Relaxed surfaces of NiCu3 (Cmmm)

Miller indices refer to the conventional cell with roughly a = 2.6 Å, b = 4.1 Å, c = 8.2 Å. A slab's termination, or an adsorbate's site, needn't be the most stable one. Unless it was free, the lattice is the bulk crystal's, which may come from another functional.

A (001) slab with O added as an adsorbate (Cu42Ni14O, net moment 4.7 μB), relaxed in r2SCAN with the first 28 atoms held:
57
Lattice="-4.4888 4.4431 0 -6.314 -2.2215 0 0 0 28.5501" pbc="T T F"
Cu -7.336 0 5.846
Cu -4.891 0 5.846
Cu -2.445 0 5.846
Cu 0 0 5.846
Cu -8.358 2.222 5.846
Cu -5.912 2.222 5.846
Cu -3.467 2.222 5.846
Cu -5.602 -1.111 7.912
Cu -3.157 -1.111 7.912
Cu -9.069 1.111 7.912
Cu -6.624 1.111 7.912
Cu -4.179 1.111 7.912
Cu -1.734 1.111 7.912
Cu -5.201 3.332 7.912
Ni -7.336 0 9.944
Ni -4.891 0 9.944
Ni -2.445 0 9.944
Ni 0 0 9.944
Ni -8.358 2.222 9.944
Ni -5.912 2.222 9.944
Ni -3.467 2.222 9.944
Cu -5.602 -1.111 11.982
Cu -3.157 -1.111 11.982
Cu -9.069 1.111 11.982
Cu -6.624 1.111 11.982
Cu -4.179 1.111 11.982
Cu -1.734 1.111 11.982
Cu -5.201 3.332 11.982
Cu -7.769 0.277 14.053
Cu -5.324 0.278 14.053
Cu -2.879 0.28 14.056
Cu -0.432 0.276 14.054
Cu -8.79 2.497 14.058
Cu -6.347 2.502 14.054
Cu -3.898 2.499 14.058
Cu -5.601 -1.115 16.123
Cu -9.063 1.107 16.139
Cu -6.624 1.111 16.115
Cu -4.174 1.11 16.125
Cu -1.731 1.11 16.124
Cu -7.646 3.327 16.126
Cu -5.191 3.33 16.13
Ni -6.885 -0.264 18.133
Ni -4.456 -0.278 18.134
Ni -2.003 -0.292 18.129
Ni -5.486 1.912 18.136
Ni -7.904 1.936 18.17
Ni -3.052 1.926 18.168
Ni -10.347 1.967 18.165
Cu -3.151 -1.098 20.129
Cu -9.073 1.093 20.135
Cu -1.738 1.095 20.103
Cu -5.201 3.346 20.109
Cu -5.619 -1.174 20.224
Cu -6.658 1.137 20.228
Cu -4.135 1.153 20.233
O -5.387 0.31 21.336

A (001) slab with O added as an adsorbate (Cu42Ni14O, net moment 4.3 μB), relaxed in r2SCAN with the first 28 atoms held:
57
Lattice="-4.4888 4.4431 0 -6.314 -2.2215 0 0 0 28.5501" pbc="T T F"
Cu -5.602 -1.111 5.842
Cu -3.157 -1.111 5.842
Cu -9.069 1.111 5.842
Cu -6.624 1.111 5.842
Cu -4.179 1.111 5.842
Cu -1.734 1.111 5.842
Cu -5.201 3.332 5.842
Ni -7.336 0 7.859
Ni -4.891 0 7.859
Ni -2.445 0 7.859
Ni 0 0 7.859
Ni -8.358 2.222 7.859
Ni -5.912 2.222 7.859
Ni -3.467 2.222 7.859
Cu -5.602 -1.111 9.896
Cu -3.157 -1.111 9.896
Cu -9.069 1.111 9.896
Cu -6.624 1.111 9.896
Cu -4.179 1.111 9.896
Cu -1.734 1.111 9.896
Cu -5.201 3.332 9.896
Cu -7.336 0 11.982
Cu -4.891 0 11.982
Cu -2.445 0 11.982
Cu 0 0 11.982
Cu -8.358 2.222 11.982
Cu -5.912 2.222 11.982
Cu -3.467 2.222 11.982
Cu -5.602 -1.111 14.049
Cu -3.156 -1.106 14.088
Cu -9.065 1.117 14.071
Cu -6.628 1.104 14.071
Cu -4.177 1.117 14.059
Cu -1.735 1.106 14.088
Cu -5.202 3.327 14.059
Ni -7.341 -0.007 16.12
Ni -4.892 0.005 16.072
Ni -2.445 0 16.147
Ni -8.353 2.228 16.12
Ni -5.917 2.211 16.099
Ni -3.462 2.232 16.099
Ni -4.487 4.438 16.072
Cu -5.602 -1.111 18.089
Cu -4.175 1.107 18.091
Cu -5.204 3.336 18.091
Cu -9.055 1.141 18.159
Cu -6.638 1.081 18.159
Cu -1.725 1.139 18.196
Cu -7.654 3.304 18.196
Cu -5.964 2.247 20.143
Cu -3.416 2.196 20.143
Cu -2.445 0 20.206
Cu -4.807 0.14 20.177
Cu -4.572 4.303 20.177
Cu -7.267 -0.012 20.37
Cu -8.426 2.233 20.37
O -5.602 -1.111 21.272
